Relaxed structures: Fm-3m SrF2(110) on P-4m2 AlInAs2(100) [zincblende (110)]

1 cell of SrF2(110) on 1 of AlInAs2(100), with [1-10] along [010]; the film is strained by +2.1% and +1.4% in the plane and −1.6% along its normal. The learned potential PET-MAD placed the film on the substrate, for up to three pairs of terminations. DFT then relaxed up to 6 Å on each side of the interface, with the rest of the substrate held and the rest of the film rigid, and the same atoms of each slab alone.

The interface (6 Al, 12 As, 18 F, 6 In and 9 Sr atoms), relaxed in r2SCAN+rVV10:
51
Lattice="4.1398 0 0 0 5.8982 0 0 0 56" pbc="T T F"
As 2.068 4.077 7.385
In 4.138 5.458 8.04
As 0.001 1.599 9.631
Al 2.072 2.947 9.567
As 2.074 4.267 11.688
In 0.004 5.884 11.727
As 0 1.601 13.772
Al 2.07 2.949 13.772
In 0 0 15.842
As 2.07 4.297 15.842
As 0 1.601 17.912
Al 2.07 2.949 17.912
In 0 0 19.982
As 2.07 4.297 19.982
As 0 1.601 22.052
Al 2.07 2.949 22.052
In 0 0 24.122
As 2.07 4.297 24.122
As 4.139 1.588 26.209
Al 2.069 2.944 26.182
As 2.069 4.297 28.243
In 4.139 0.012 28.308
Al 2.068 2.737 30.143
As 4.138 1.487 30.489
F 2.068 3.717 31.641
Sr 4.137 5.018 32.505
F 2.067 0.042 33.078
F 4.137 3.431 34.367
Sr 2.067 1.904 34.534
F 4.137 0.589 34.654
F 2.067 3.426 36.491
Sr 4.136 4.897 36.511
F 2.067 0.443 36.552
F 4.136 0.483 38.527
Sr 2.067 1.94 38.527
F 4.136 3.397 38.527
F 2.066 0.448 40.536
F 2.067 3.432 40.536
Sr 4.136 4.889 40.536
F 4.136 0.483 42.545
Sr 2.067 1.94 42.545
F 4.136 3.397 42.545
Sr 4.136 4.889 44.531
F 2.067 0.452 44.568
F 2.067 3.426 44.569
F 4.137 0.486 46.539
F 4.136 3.394 46.54
Sr 2.065 1.94 46.638
Sr 4.137 4.889 48.411
F 2.068 0.346 48.543
F 2.069 3.533 48.549

The strained slab of Fm-3m SrF2(110) alone (18 F and 9 Sr atoms), relaxed in r2SCAN+rVV10:
27
Lattice="4.1398 0 0 0 5.8982 0 0 0 30.24" pbc="T T F"
F 2.067 0.329 7.113
F 2.067 3.516 7.108
Sr 4.135 4.872 7.245
Sr 2.064 1.923 9.017
F 4.135 0.469 9.117
F 4.135 3.377 9.116
F 2.065 0.435 11.089
F 2.066 3.408 11.088
Sr 4.134 4.871 11.124
F 4.135 0.465 13.111
Sr 2.065 1.922 13.111
F 4.135 3.379 13.11
F 2.065 0.43 15.12
F 2.065 3.414 15.12
Sr 4.135 4.871 15.12
F 4.135 0.465 17.129
Sr 2.065 1.922 17.129
F 4.135 3.379 17.129
Sr 4.134 4.871 19.114
F 2.065 0.434 19.152
F 2.066 3.408 19.152
F 4.135 0.468 21.123
F 4.135 3.376 21.124
Sr 2.063 1.922 21.222
Sr 4.135 4.871 22.994
F 2.067 0.328 23.127
F 2.067 3.515 23.132

The interface (6 Al, 12 As, 18 F, 6 In and 9 Sr atoms), relaxed in r2SCAN+rVV10:
51
Lattice="4.1398 0 0 0 5.8982 0 0 0 56" pbc="T T F"
As 4.136 1.471 7.293
Al 2.066 2.555 8.036
In 0.002 0.035 9.525
As 2.07 4.321 9.703
As 0 1.577 11.69
Al 2.07 2.933 11.745
In 0 0 13.788
As 2.07 4.297 13.788
As 0 1.601 15.858
Al 2.07 2.949 15.858
In 0 0 17.928
As 2.07 4.297 17.928
As 0 1.601 19.998
Al 2.07 2.949 19.998
In 0 0 22.068
As 2.07 4.297 22.068
As 0 1.601 24.138
Al 2.07 2.949 24.138
In 0.001 0.022 26.234
As 2.071 4.311 26.185
As 0.001 1.629 28.332
Al 2.071 2.997 28.271
In 0.002 5.639 30.144
As 2.072 4.177 30.387
F 0.003 0.555 32.252
Sr 2.073 2.072 32.714
F 0.003 3.209 32.962
F 2.073 0.539 34.571
Sr 0.003 4.959 34.586
F 2.073 3.563 34.699
F 0.003 0.575 36.597
Sr 2.073 2.039 36.636
F 0.003 3.497 36.629
F 2.073 0.545 38.625
F 2.073 3.529 38.625
Sr 0.003 4.986 38.626
F 0.003 0.58 40.635
Sr 2.073 2.037 40.635
F 0.003 3.495 40.635
F 2.073 0.545 42.644
F 2.073 3.529 42.644
Sr 0.003 4.986 42.644
Sr 2.072 2.037 44.629
F 0.004 0.574 44.667
F 0.003 3.498 44.667
F 2.073 0.542 46.639
F 2.073 3.532 46.638
Sr 0.001 4.987 46.737
Sr 2.073 2.037 48.509
F 0.006 0.681 48.647
F 0.005 3.393 48.642
